Relaxed structures from a DFT study of an adlayer of CHC on Si-terminated MnP-type RhSi(011) (axes b < a < c)

They can include metastable forms and reference structures, such as a clean host or a free molecule. Learned potentials proposed many of the starting structures, and made any amorphous part.

A slab (40 C, 20 H, 48 Rh and 48 Si atoms), relaxed in rev-vdW-DF2 with the first 48 atoms held:
156
Lattice="13.2151 0 0 -5.5688 11.9845 0 0 0 25" pbc="T T F"
Si 12.645 1.027 6
Si 5.431 1.414 6
Si 7.949 4.023 6
Si 0.735 4.41 6
Si 3.253 7.019 6
Si 9.255 7.406 6
Si -1.443 10.016 6
Si 4.559 10.403 6
Rh 10.353 0.718 6.726
Rh 1.421 2.201 6.726
Rh 5.657 3.714 6.726
Rh 9.94 5.197 6.726
Rh 0.961 6.71 6.726
Rh 5.244 8.194 6.726
Rh -3.735 9.707 6.726
Rh 0.548 11.19 6.726
Rh 3.475 0.243 6.992
Rh 7.711 1.756 6.992
Rh -1.221 3.239 6.992
Rh 3.015 4.752 6.992
Rh 7.298 6.235 6.992
Rh -1.681 7.748 6.992
Rh 2.602 9.231 6.992
Rh 6.838 10.744 6.992
Si 3.701 2.543 7.718
Si 9.702 2.93 7.718
Si -0.995 5.539 7.718
Si 5.006 5.926 7.718
Si 7.524 8.535 7.718
Si 0.31 8.922 7.718
Si 2.828 11.531 7.718
Si -4.386 11.918 7.718
Si 0.161 2.173 8.795
Si 6.162 2.559 8.795
Si 8.68 5.169 8.795
Si 1.466 5.556 8.795
Si 3.984 8.165 8.795
Si -3.23 8.552 8.795
Si -0.712 11.161 8.795
Si 5.289 11.548 8.795
Rh 6.848 0.35 9.521
Rh 11.084 1.863 9.521
Rh 2.152 3.346 9.521
Rh 6.388 4.859 9.521
Rh -2.544 6.343 9.521
Rh 1.692 7.856 9.521
Rh 5.975 9.339 9.521
Rh -3.004 10.852 9.521
Rh 4.211 1.413 9.739
Rh 3.313 10.376 9.713
Rh -0.456 4.422 9.789
Rh 3.737 5.858 9.818
Rh 8.032 7.412 9.801
Rh -0.947 8.894 9.807
Rh 7.604 11.902 9.835
Rh 8.474 2.896 9.853
Si 1.972 1.071 10.513
Si 10.455 4.096 10.517
Si -0.236 6.74 10.547
Si 8.326 9.682 10.547
Si 9.14 0.617 10.615
Si 5.655 7.099 10.614
Si 0.979 10.138 10.617
Si 4.24 3.704 10.889
Si 11.594 0.668 11.409
Si 6.865 3.69 11.43
Si 2.227 6.572 11.532
Si -2.409 9.599 11.548
Si 5.647 0.616 11.563
Si 0.964 3.289 11.56
Si 9.391 6.331 11.559
Si 4.754 9.482 11.552
Rh -1.436 3.216 12.252
Rh 7.083 6.169 12.258
Rh 2.509 9.43 12.278
Rh 3.377 0.645 12.399
Rh 0.378 5.318 12.399
Rh 6.834 10.409 12.378
Rh 7.753 1.476 12.458
Rh -1.653 7.319 12.549
Rh 8.926 8.426 12.506
Rh 0.507 1.096 12.552
Rh 9.013 4.096 12.568
Rh 4.508 7.424 12.828
Rh -0.066 10.559 12.808
Rh 4.37 11.706 12.786
Rh 5.304 2.728 12.865
C -2.065 10.707 12.948
C 2.501 7.572 13.032
C 11.698 1.321 13.111
Rh 3.118 4.399 13.114
C 6.952 4.306 13.191
Si 6.733 8.212 13.455
Si 2.095 11.331 13.597
Si -1.714 5.136 13.712
Si -4.696 11.097 13.918
C -2.758 8.022 14.041
C 1.713 8.201 13.979
C -2.851 11.235 13.967
C 6.696 1.649 14.134
Si 9.35 2.238 14.091
C 11.204 2.153 14.101
Si 2.993 2.272 14.059
C 1.305 5.243 14.101
C 5.806 10.699 14.064
C 6.535 5.163 14.199
C 0.942 1.89 14.299
C 9.529 4.99 14.282
Si -0.125 7.939 14.305
Si 4.736 5.053 14.694
H 2.156 8.575 14.909
C -0.427 9.656 14.883
H 11.794 2.43 14.976
H 7.245 5.522 14.956
C 4.346 6.792 15.047
C 4.305 8.033 15.035
C 5.198 11.149 15.048
H -2.437 11.457 14.953
C 2.083 5.102 15.076
C -3.262 8.501 15.065
C 6.157 2.001 15.192
C -0.333 10.844 15.204
C 6.964 8.122 15.283
H 4.258 9.07 15.322
C 0.91 2.417 15.416
C 9.312 5.521 15.377
C 2.274 11.114 15.422
C -1.236 4.751 15.465
H -0.34 11.833 15.626
C -5.053 11.133 15.728
C 3.41 1.758 15.798
C 9.001 2.232 15.896
H -3.674 8.919 15.962
H 4.839 11.492 15.998
H 2.381 5.12 16.111
C -0.063 7.319 16.056
H 5.858 2.291 16.178
H 9.266 5.997 16.336
H 0.947 2.875 16.381
C 4.823 4.462 16.456
C 7.122 7.949 16.479
C -1.14 4.344 16.609
C 2.423 10.833 16.599
C 3.519 1.266 16.909
C -5.121 11.199 16.942
C 8.968 2.241 17.113
C 0.149 7.28 17.255
H 7.239 7.817 17.536
H -1.053 4.033 17.631
H 2.534 10.584 17.636
C 4.968 4.324 17.658
H 3.634 0.841 17.886
H -5.223 11.259 18.006
H 8.894 2.253 18.182
H 0.311 7.178 18.308
H 5.083 4.168 18.712

A slab (40 C, 20 H, 48 Rh and 48 Si atoms), relaxed in rev-vdW-DF2 with the first 48 atoms held:
156
Lattice="13.2151 0 0 -5.5688 11.9845 0 0 0 25" pbc="T T F"
Si 12.645 1.027 6
Si 5.431 1.414 6
Si 7.949 4.023 6
Si 0.735 4.41 6
Si 3.253 7.019 6
Si 9.255 7.406 6
Si -1.443 10.016 6
Si 4.559 10.403 6
Rh 10.353 0.718 6.726
Rh 1.421 2.201 6.726
Rh 5.657 3.714 6.726
Rh 9.94 5.197 6.726
Rh 0.961 6.71 6.726
Rh 5.244 8.194 6.726
Rh -3.735 9.707 6.726
Rh 0.548 11.19 6.726
Rh 3.475 0.243 6.992
Rh 7.711 1.756 6.992
Rh -1.221 3.239 6.992
Rh 3.015 4.752 6.992
Rh 7.298 6.235 6.992
Rh -1.681 7.748 6.992
Rh 2.602 9.231 6.992
Rh 6.838 10.744 6.992
Si 3.701 2.543 7.718
Si 9.702 2.93 7.718
Si -0.995 5.539 7.718
Si 5.006 5.926 7.718
Si 7.524 8.535 7.718
Si 0.31 8.922 7.718
Si 2.828 11.531 7.718
Si -4.386 11.918 7.718
Si 0.161 2.173 8.795
Si 6.162 2.559 8.795
Si 8.68 5.169 8.795
Si 1.466 5.556 8.795
Si 3.984 8.165 8.795
Si -3.23 8.552 8.795
Si -0.712 11.161 8.795
Si 5.289 11.548 8.795
Rh 6.848 0.35 9.521
Rh 11.084 1.863 9.521
Rh 2.152 3.346 9.521
Rh 6.388 4.859 9.521
Rh -2.544 6.343 9.521
Rh 1.692 7.856 9.521
Rh 5.975 9.339 9.521
Rh -3.004 10.852 9.521
Rh 4.204 1.394 9.714
Rh 3.338 10.37 9.694
Rh -0.468 4.423 9.785
Rh 3.754 5.871 9.822
Rh 8.024 7.407 9.802
Rh 8.467 2.876 9.854
Rh -0.93 8.924 9.861
Rh 7.605 11.92 9.86
Si 1.961 1.103 10.52
Si 10.438 4.088 10.515
Si -0.198 6.709 10.548
Si 8.273 9.69 10.542
Si 1.085 10.095 10.493
Si 5.662 7.122 10.625
Si 9.13 0.616 10.672
Si 4.387 3.66 10.704
Si 6.896 3.679 11.432
Si 11.605 0.718 11.453
Si 2.272 6.611 11.546
Si -2.522 9.653 11.517
Si 5.65 0.609 11.585
Si 0.949 3.399 11.581
Si 9.368 6.301 11.553
Si 4.8 9.583 11.571
Rh 3.39 0.526 12.32
Rh -1.427 3.306 12.265
Rh 7.069 6.192 12.293
Rh 2.536 9.575 12.314
Rh -1.734 7.335 12.423
Rh 6.874 10.481 12.448
Rh 0.415 5.452 12.507
Rh 8.888 8.419 12.489
Rh -0.278 10.141 12.549
Rh 0.524 1.169 12.579
Rh 7.687 1.392 12.65
Rh 8.971 4.076 12.587
Rh 5.267 2.726 12.809
Rh 3.075 4.423 12.764
Rh 4.558 7.502 12.803
Rh 4.393 11.79 12.834
C 2.561 7.7 12.977
C -2.173 10.607 13.026
C 11.721 1.431 13.145
C 6.859 4.325 13.169
Si 6.745 8.261 13.504
Si -1.772 5.218 13.685
Si 2.042 11.296 13.842
Si 2.965 2.29 13.865
Si -0.068 8.136 13.904
C -2.81 7.91 13.96
C 1.784 8.292 13.962
Si -4.684 11.255 14.019
C 11.221 2.266 14.133
C 5.851 10.801 14.126
C -2.825 11.231 14.063
Si 9.361 2.236 14.161
C 1.795 5.194 14.168
C 6.388 5.159 14.174
C 6.636 1.843 14.273
C 0.964 2.034 14.308
C 9.47 4.956 14.316
C 0.111 10.895 14.337
Si 4.533 5.096 14.556
C -3.458 8.458 14.864
H 2.188 8.569 14.939
H 11.816 2.568 14.999
H 7.055 5.494 14.982
C 4.268 6.847 14.976
C 4.364 8.082 15.047
H -2.322 11.471 15.003
C 5.315 11.295 15.129
C 1.624 5.61 15.324
C 6.93 8.151 15.34
C 6.227 2.206 15.379
C 0.822 2.578 15.407
C 9.205 5.452 15.417
H 4.37 9.11 15.37
C -1.263 5.045 15.466
C -0.1 11.266 15.494
C 3.398 1.829 15.617
C 2.572 10.993 15.603
C -0.465 8.149 15.708
H -3.883 8.859 15.763
C -5.026 11.26 15.832
C 9.078 2.2 15.98
H 5.02 11.706 16.073
H 5.895 2.564 16.331
C 4.435 4.536 16.327
H 1.432 6.019 16.295
H 0.824 3.079 16.352
H 9.113 5.911 16.381
C 7.066 7.99 16.541
H -0.167 11.615 16.503
C -1.112 4.809 16.652
C 3.452 1.39 16.753
C 2.768 10.631 16.752
C -0.609 8.177 16.916
C -5.069 11.239 17.049
C 9.109 2.165 17.198
C 4.501 4.489 17.543
H 7.151 7.859 17.601
H -0.967 4.629 17.699
H 3.505 1.04 17.764
H 2.966 10.322 17.758
H -0.768 8.195 17.975
H -5.152 11.233 18.116
H 9.087 2.135 18.268
H 4.531 4.4 18.61

A slab (48 Rh and 48 Si atoms), relaxed in rev-vdW-DF2 with the first 48 atoms held:
96
Lattice="13.2151 0 0 -5.5688 11.9845 0 0 0 25" pbc="T T F"
Si 12.645 1.027 6
Si 5.431 1.414 6
Si 7.949 4.023 6
Si 0.735 4.41 6
Si 3.253 7.019 6
Si 9.255 7.406 6
Si -1.443 10.016 6
Si 4.559 10.403 6
Rh 10.353 0.718 6.726
Rh 1.421 2.201 6.726
Rh 5.657 3.714 6.726
Rh 9.94 5.197 6.726
Rh 0.961 6.71 6.726
Rh 5.244 8.194 6.726
Rh -3.735 9.707 6.726
Rh 0.548 11.19 6.726
Rh 3.475 0.243 6.992
Rh 7.711 1.756 6.992
Rh -1.221 3.239 6.992
Rh 3.015 4.752 6.992
Rh 7.298 6.235 6.992
Rh -1.681 7.748 6.992
Rh 2.602 9.231 6.992
Rh 6.838 10.744 6.992
Si 3.701 2.543 7.718
Si 9.702 2.93 7.718
Si -0.995 5.539 7.718
Si 5.006 5.926 7.718
Si 7.524 8.535 7.718
Si 0.31 8.922 7.718
Si 2.828 11.531 7.718
Si -4.386 11.918 7.718
Si 0.161 2.173 8.795
Si 6.162 2.559 8.795
Si 8.68 5.169 8.795
Si 1.466 5.556 8.795
Si 3.984 8.165 8.795
Si -3.23 8.552 8.795
Si -0.712 11.161 8.795
Si 5.289 11.548 8.795
Rh 6.848 0.35 9.521
Rh 11.084 1.863 9.521
Rh 2.152 3.346 9.521
Rh 6.388 4.859 9.521
Rh -2.544 6.343 9.521
Rh 1.692 7.856 9.521
Rh 5.975 9.339 9.521
Rh -3.004 10.852 9.521
Rh 4.223 1.396 9.731
Rh 8.442 2.92 9.731
Rh -0.473 4.392 9.73
Rh 3.746 5.916 9.731
Rh 8.046 7.388 9.731
Rh -0.95 8.912 9.731
Rh 3.35 10.384 9.731
Rh 7.569 11.908 9.731
Si 9.126 0.709 10.484
Si 1.93 1.085 10.484
Si 4.43 3.705 10.484
Si 10.449 4.081 10.484
Si -0.266 6.701 10.484
Si 5.753 7.077 10.484
Si 8.253 9.697 10.484
Si 1.057 10.073 10.484
Si 5.623 0.476 11.664
Si 11.714 0.805 11.664
Si 0.927 3.472 11.664
Si 7.018 3.802 11.664
Si 9.446 6.468 11.664
Si 2.322 6.798 11.664
Si 4.75 9.464 11.664
Si -2.374 9.794 11.664
Rh 3.323 0.18 12.266
Rh 7.719 1.591 12.266
Rh -1.373 3.176 12.266
Rh 3.023 4.587 12.267
Rh 7.146 6.172 12.266
Rh -1.673 7.583 12.267
Rh 2.45 9.168 12.266
Rh 6.846 10.579 12.267
Rh 0.725 1.179 12.506
Rh 5.024 2.652 12.507
Rh 9.243 4.175 12.505
Rh 0.328 5.648 12.506
Rh 4.548 7.172 12.506
Rh 8.847 8.644 12.507
Rh -0.148 10.168 12.505
Rh 4.151 11.64 12.506
Si 9.946 1.962 13.045
Si 2.721 2.356 13.045
Si 5.25 4.958 13.045
Si -1.975 5.352 13.044
Si 0.554 7.954 13.045
Si 6.544 8.348 13.045
Si -4.142 10.95 13.045
Si 1.848 11.344 13.044
